Relaxed structures: amorphous Y35Sc29Si22Al14 oxide

A learned potential made each cell by melting and quenching, and set its density. DFT then relaxed only the atoms.

A cell of the glass (Al4O50Sc9Si7Y11), relaxed in r2SCAN:
81
Lattice="10.152 0 0 0 10.152 0 0 0 10.152" pbc="T T T"
O 0.117 4.769 0.065
O 1.839 2.601 0.204
O 4.709 0.541 0.506
O 8.541 2.584 0.476
Al 1.754 4.433 0.756
Y 7.744 4.829 1.177
O 5.135 5.202 1.32
O 9.866 7.447 1.311
O 2.258 9.613 1.313
Y 8.115 8.656 1.566
O 5.654 8.554 1.688
Si 5.444 0.019 1.849
O 6.962 0.574 1.884
O 6.34 3.132 2.138
Y 1.741 7.628 2.06
O 3.538 3.201 2.237
O 1.761 5.403 2.247
Y 2.296 1.334 2.295
Si 4.963 3.929 2.415
Y 8.623 2.054 2.747
O 0.629 2.57 2.719
O 7.479 6.767 2.678
Y 5.32 6.784 3.037
O 4.588 0.519 3.192
O 9.184 9.924 3.177
O 8.68 4.342 3.396
O 3.371 7.771 3.702
Sc 9.137 6.33 3.782
O 4.892 4.711 3.863
Y 1.775 4.04 3.995
O 0.473 7.879 4.025
O 1.484 0.232 4.135
Si 0.158 9.484 4.266
Si 4.296 0.968 4.751
O 3.197 2.135 4.874
O 8.1 1.927 5.051
O 5.328 7.639 5.204
Si 3.728 8.176 5.239
O 0.18 5.466 5.312
O 8.333 7.169 5.388
O 5.56 1.677 5.513
Sc 8.731 3.839 5.511
O 0.535 3.015 5.647
O 3.871 9.793 5.557
O 2.691 4.696 5.941
Al 6.915 8.018 5.933
O 10.058 9.555 5.902
Y 4.712 4.008 6.022
O 7.224 9.747 5.992
Si 7.055 1.21 6.059
O 6.874 4.395 6.086
Sc 0.381 7.351 6.312
Y 1.342 1.176 6.413
O 2.69 7.666 6.365
Al 1.061 4.468 6.776
O 7.194 1.521 7.636
O 9.26 4.189 7.589
O 6.792 7.545 7.572
O 1.123 6.003 7.752
Sc 8.723 9.798 7.85
O 1.728 3.138 7.916
Y 7.271 5.393 7.936
O 4.861 5.365 7.975
O 9.617 8.007 8.028
O 9.978 1.111 8.148
Sc 3.079 6.548 8.285
O 2.678 0.828 8.415
Si 2.716 2.367 8.97
O 4.332 8.081 8.986
O 4.276 2.825 9.051
Sc 9.891 2.943 9.121
Sc 6.268 8.065 9.346
Sc 0.098 6.778 9.498
O 6.521 4.04 9.554
Al 4.735 4.516 9.582
O 7.558 9.617 9.591
Sc 3.045 9.401 9.684
Y 6.588 1.776 9.83
O 3.029 5.059 9.826
O 1.913 7.617 9.76
O 7.58 6.62 9.982

A cell of the glass (Al4O50Sc9Si7Y11), relaxed in r2SCAN:
81
Lattice="10.152 0 0 0 10.152 0 0 0 10.152" pbc="T T T"
O 9.704 9.012 0.031
O 8.369 6.683 0.127
O 8.9 3.652 0.51
O 2.979 5.923 0.481
O 5.213 9.751 0.49
Sc 4.002 4.103 0.566
Y 3.898 8.028 0.762
O 1.814 3.668 0.968
Si 9.167 7.813 0.965
O 2.145 9.657 1.041
O 5.856 4.189 1.224
O 7.831 0.885 1.366
Sc 6.083 2.179 1.677
Y 6.735 6.083 1.678
O 4.006 2.423 1.776
O 0.081 6.939 1.858
Sc 1.631 5.59 2.083
Al 9.238 3.229 2.187
O 8.159 8.404 2.172
O 0.038 1.685 2.337
Al 9.059 0.299 2.505
Sc 2.094 2.255 2.494
Si 1.794 9.276 2.567
O 5.278 7.472 2.693
O 2.493 7.818 2.794
O 7.682 2.977 3.05
O 0.324 4.209 3.038
O 0.232 9.294 3.036
O 2.419 0.32 3.496
O 2.966 5.082 3.509
O 7.878 6.003 3.568
O 5.73 1.102 3.664
Y 6.399 9.088 3.746
Sc 9.261 7.422 3.801
O 8.302 0.386 4.144
Al 7.241 1.818 4.272
O 2.375 2.722 4.425
Y 3.838 6.974 4.402
O 0.513 6.242 4.84
Sc 3.822 0.962 4.865
Al 3.697 4.073 4.984
Sc 0.894 4.184 4.986
O 5.16 5.255 5.028
O 4.604 9.119 5.122
Sc 7.065 5.824 5.395
O 7.486 7.864 5.355
Y 0.522 0.486 5.571
O 10.037 8.501 5.579
O 4.495 2.647 5.754
O 9.954 2.556 5.804
O 7.244 2.407 5.906
O 8.678 4.715 6.096
Si 0.785 7.248 6.09
O 2.538 4.76 6.2
O 2.373 7.531 6.194
O 2.505 0.286 6.438
Si 8.572 3.143 6.456
Sc 3.796 8.957 7.087
O 4.744 7.113 7.389
Y 8.42 8.442 7.41
O 9.79 0.031 7.608
O 0.182 6.867 7.561
Y 4.962 2.683 7.811
O 7.199 6.247 7.775
O 4.793 0.356 8.052
O 8.441 3.047 8.058
Y 2.672 5.98 8.094
Si 5.696 6.298 8.431
O 4.941 4.824 8.528
O 7.228 9.775 8.716
O 0.989 4.481 8.764
O 2.815 8.262 8.819
Y 9.01 5.035 8.892
O 3.15 3.025 9.056
Y 1.309 9.815 9.111
Si 5.839 0.227 9.322
Y 8.636 1.403 9.532
O 0.79 1.806 9.466
O 6.185 1.842 9.613
Si 1.591 3.194 9.552
O 5.622 6.894 9.936

A cell of the glass (Al4O50Sc9Si7Y11), relaxed in r2SCAN:
81
Lattice="10.152 0 0 0 10.152 0 0 0 10.152" pbc="T T T"
Sc 5.226 9.217 0.064
O 2.205 7.315 0.305
O 7.285 7.496 0.378
O 3.706 0.549 0.458
Si 0.074 2.347 0.551
Y 8.452 9.355 0.568
Sc 3.977 6.354 0.652
Si 1.141 8.435 0.771
Sc 3.427 3.186 0.903
Y 0.843 5.456 1.012
O 6.587 0.34 1.191
Y 7.343 2.469 1.174
O 9.734 1.026 1.382
O 9.87 3.597 1.582
O 4.649 8.067 1.65
O 2.74 4.807 1.671
O 0.06 7.55 1.663
Si 3.043 0.435 1.938
O 1.825 9.465 1.88
O 5.237 5.62 2.156
O 5.137 2.911 2.311
O 2.57 1.914 2.406
Y 6.955 6.987 2.457
O 7.307 4.434 2.767
O 8.496 9.093 2.941
Si 5.683 4.298 2.977
O 4.018 0.031 3.19
O 8.021 1.833 3.343
O 0.617 5.577 3.338
Sc 9.706 0.636 3.422
Y 6.522 0.208 3.662
Sc 4.05 8.137 3.719
Y 9.189 3.8 3.912
Sc 9.924 7.602 3.876
O 5.992 8.131 4.092
O 3.175 6.341 4.265
O 0.281 2.143 4.449
Y 3.719 2.3 4.373
O 8.214 6.765 4.41
O 5.16 4.251 4.51
Si 1.767 5.564 4.568
O 0.544 9.351 4.764
O 2.103 4.028 4.996
O 5.425 1.276 5.179
O 0.83 6.501 5.564
Al 7.252 7.8 5.596
O 3.422 8.732 5.571
Al 1.983 9.726 5.741
O 7.589 9.571 5.76
O 2.347 1.317 5.907
Sc 4.679 5.558 5.999
Al 0.963 2.692 6.071
O 9.646 3.942 6.237
O 5.824 7.124 6.506
Y 6.124 0.569 7.121
O 8.483 7.393 7.081
Sc 9.785 5.794 7.165
O 3.095 5.933 7.217
O 10.011 1.658 7.254
Y 9.402 9.614 7.413
O 2.061 3.364 7.496
O 5.635 4.694 7.533
O 1.741 9.344 7.464
O 7.152 2.523 7.625
Sc 3.523 8.089 7.57
Al 8.859 3.074 7.848
O 4.667 2.205 8.08
Si 2.408 4.79 8.21
O 4.452 9.714 8.241
Y 2.678 1.232 8.311
Si 5.847 3.294 8.325
O 8.422 4.86 8.312
Y 6.865 6.456 8.487
O 0.982 5.426 8.735
O 7.645 9.802 8.672
O 4.803 7.322 9.206
O 3.429 4.576 9.45
O 9.027 2.505 9.603
O 0.303 9.129 9.733
O 6.065 3.538 9.911
O 1.581 2.383 10.103

A cell of the glass (Al5O48Sc9Si6Y10), relaxed in r2SCAN:
78
Lattice="9.9841 0 0 0 9.9841 0 0 0 9.9841" pbc="T T T"
O 6.903 0.495 0.04
Y 2.481 0.144 0.194
O 9.87 5.786 0.179
O 5.729 2.893 0.263
Y 9.342 1.031 0.391
O 0.512 8.802 0.442
Y 4.128 4.217 0.675
O 8.653 3.194 0.803
Sc 6.214 6.818 0.77
O 1.868 3.928 1.109
Al 5.799 1.439 1.255
O 4.121 6.515 1.257
O 3.937 1.363 1.537
O 6.849 5.12 1.707
O 1.096 0.962 1.896
Si 7.75 3.772 2.017
Sc 0.498 5.243 1.988
O 2.984 8.707 2.339
O 8.617 9.855 2.303
O 5.943 0.069 2.431
O 6.792 2.582 2.552
Si 3.403 7.156 2.572
O 6.907 7.761 2.592
Sc 0.499 9.126 2.602
Sc 2.126 2.532 2.805
O 9.661 7.048 2.8
O 3.871 3.886 3.001
O 2.026 6.38 3.049
Si 7.264 9.326 3.025
O 8.818 4.419 3.064
Sc 4.121 0.246 3.476
Sc 7.724 6.274 3.698
O 4.337 6.808 3.875
Sc 5.482 3.332 3.999
O 1.191 3.959 3.986
O 2.541 1.167 4.247
Al 0.673 6.997 4.373
O 5.278 1.552 4.506
O 0.693 8.739 4.631
O 7.425 9.493 4.633
O 6.866 4.582 4.74
Y 2.915 5.047 4.794
O 9.181 6.361 5.149
Al 5.043 7.591 5.312
O 4.37 9.177 5.28
Y 9.15 4.08 5.383
O 6.73 7.084 5.454
O 1.681 6.53 5.816
O 8.289 2.034 5.89
O 4.231 3.81 5.948
Y 2.314 0.077 6.163
Y 6.258 0.875 6.201
Y 8.711 8.387 6.192
Sc 6.261 5.276 6.525
O 4.537 6.538 6.634
O 0.104 0.289 6.808
O 0.503 3.022 6.893
Si 9.433 1.747 7.034
O 3.938 1.31 7.105
Si 4.294 2.873 7.323
O 7.997 4.852 7.275
O 5.936 2.91 7.417
Al 1.565 7.101 7.502
O 7.1 9.273 7.608
O 9.899 7.518 7.908
O 2.652 8.486 7.887
O 8.661 1.94 8.451
O 2.331 5.905 8.544
Sc 4.088 6.947 8.508
O 3.449 3.479 8.56
Y 1.266 3.845 8.936
Y 7.312 3.668 8.97
O 5.605 5.598 9.17
Si 6.777 9.095 9.187
O 1.265 1.595 9.313
O 5.329 8.391 9.501
Al 9.583 7.454 9.656
O 7.813 7.925 9.789

A cell of the glass (Al4O50Sc9Si7Y11), relaxed in r2SCAN:
81
Lattice="10.152 0 0 0 10.152 0 0 0 10.152" pbc="T T T"
Y 9.677 8.386 0.163
O 8.81 2.156 0.442
O 2.742 1.723 0.568
O 5 8.084 0.75
Y 3.309 9.567 0.687
O 0.97 9.847 0.678
Sc 0.612 1.53 0.754
O 7.733 7.405 0.786
Sc 6.878 1.661 0.94
Si 3.597 3.058 0.906
O 6.422 5.107 1.047
Sc 8.581 5.595 1.534
O 5.038 2.637 1.56
Y 2.35 6.231 1.554
O 2.789 4.081 1.807
O 0.139 6.962 1.832
O 7.361 10.091 1.85
Sc 6.004 7.098 2.062
O 2.797 8.466 2.492
O 9.73 4.357 2.722
O 0.068 1.418 2.806
O 7.331 2.767 2.822
Sc 5.765 4.176 2.792
O 4.546 5.916 2.895
Al 9.086 2.77 2.999
O 7.39 5.872 3.314
Si 7.629 9.511 3.305
O 8.922 8.531 3.525
Al 0.304 7.46 3.596
O 1.654 6.2 3.827
O 6.404 8.482 3.794
Si 2.786 8.933 4.029
O 3.509 0.21 4.303
O 7.812 0.473 4.466
O 5.086 3.458 4.511
O 1.183 8.859 4.499
Sc 9.988 0.663 4.736
O 9.239 2.72 4.835
Sc 7.631 7.066 4.83
Y 0.333 4.616 4.935
Y 3.688 5.735 4.92
O 3.636 7.942 4.985
O 9.655 6.735 5.21
Y 3.484 2.162 5.34
Y 6.998 2.411 5.299
O 2.304 4.046 5.597
O 5.973 6.393 5.848
Y 5.202 9.19 5.854
O 1.329 1.287 5.967
O 5.285 1.247 6.374
O 9.599 9.54 6.493
Sc 0.611 7.873 6.598
O 7.243 4.171 6.718
O 7.144 8.792 6.779
O 4.549 4.527 6.958
Si 6.027 5.224 6.991
O 2.283 6.731 7.109
O 7.922 1.301 7.189
Si 8.25 9.863 7.345
O 0.159 4.557 7.476
Si 1.628 0.985 7.551
O 3.031 1.91 7.707
O 1.909 9.497 7.711
O 4.541 8.527 7.849
Y 2.544 4.37 7.879
Al 2.919 8.005 8.187
Sc 5.078 1.778 8.365
O 9.97 7.117 8.396
Y 8.742 2.943 8.49
O 6.13 5.84 8.521
O 0.564 1.649 8.59
Si 0.056 5.543 8.803
O 8.305 9.49 8.931
O 6.559 2.965 9.237
Y 6.323 8.32 9.231
O 4.109 3.837 9.632
O 1.449 5.266 9.607
O 5.459 0.462 9.716
Al 5.84 4.522 9.686
O 8.986 4.969 9.702
O 2.526 7.773 9.867

A cell of the glass (Al4O50Sc9Si7Y11), relaxed in r2SCAN:
81
Lattice="10.152 0 0 0 10.152 0 0 0 10.152" pbc="T T T"
Sc 3.91 8.417 0.659
O 4.489 0.667 0.902
Si 4.99 5.332 0.943
Y 1.449 5.979 0.898
O 8.921 1.732 0.953
O 4.538 3.763 0.979
O 9.562 4.847 0.952
O 1.679 2.978 1.171
O 3.744 6.365 1.173
Sc 7.832 8.531 1.203
Sc 2.701 1.286 1.525
O 5.816 8.307 1.457
O 0.092 8.875 1.859
O 6.384 2.182 1.962
O 2.711 9.353 2.028
Si 7.823 1.472 2.104
O 5.876 5.369 2.334
Y 10.147 3.387 2.358
O 7.504 10.112 2.478
Sc 5.37 0.172 2.691
Si 1.277 9.461 2.799
O 8.02 7.405 2.869
O 1.17 0.924 3.089
O 0.96 5.671 3.076
O 3.881 1.653 3.303
Sc 6.125 7.164 3.269
Y 5.072 3.542 3.41
O 8.469 2.193 3.469
O 4.994 8.744 3.876
O 3.297 4.618 3.984
Y 9.685 7.391 4.225
O 1.459 8.598 4.158
Si 1.792 5.014 4.319
O 0.914 3.602 4.547
O 6.317 1.236 4.745
Si 7.639 2.178 4.915
Y 2.277 1.727 4.968
O 7.005 3.678 5.051
O 5.857 6.347 5.139
Y 3.448 7.982 5.077
O 8.86 5.719 5.362
O 1.655 6.071 5.548
Al 7.175 5.352 5.682
O 9.103 8.923 5.823
O 3.669 0.023 5.854
Al 5.107 1.022 6.041
O 8.734 1.825 6.041
O 4.273 2.627 6.058
O 1.145 0.76 6.497
Y 9.977 3.94 6.609
Al 9.634 0.26 6.657
O 1.982 3.44 7.064
O 3.648 7.622 7.165
Si 3.615 3.444 7.352
O 7.189 5.573 7.433
O 5.919 0.643 7.499
O 4.119 4.959 7.475
Y 8.802 7.581 7.587
Y 1.953 6.322 7.829
Sc 5.424 6.494 7.847
O 0.846 8.399 7.828
Y 2.663 9.73 7.862
O 9.887 5.641 7.956
O 6.679 8.228 7.983
O 9.211 0.221 8.39
Si 6.096 9.618 8.601
O 3.75 2.485 8.671
O 9.657 2.932 8.654
O 4.582 9.174 9.063
Al 8.431 1.584 9.28
O 7.134 2.841 9.314
Sc 1.519 2.865 9.283
O 1.971 4.821 9.396
Y 8.244 4.768 9.415
O 1.737 0.65 9.723
O 7.002 0.17 9.782
O 5.876 5.751 9.787
O 8.961 7.81 9.829
Sc 0.42 9.098 9.768
O 2.056 7.798 9.93
Sc 5.389 2.229 10.079
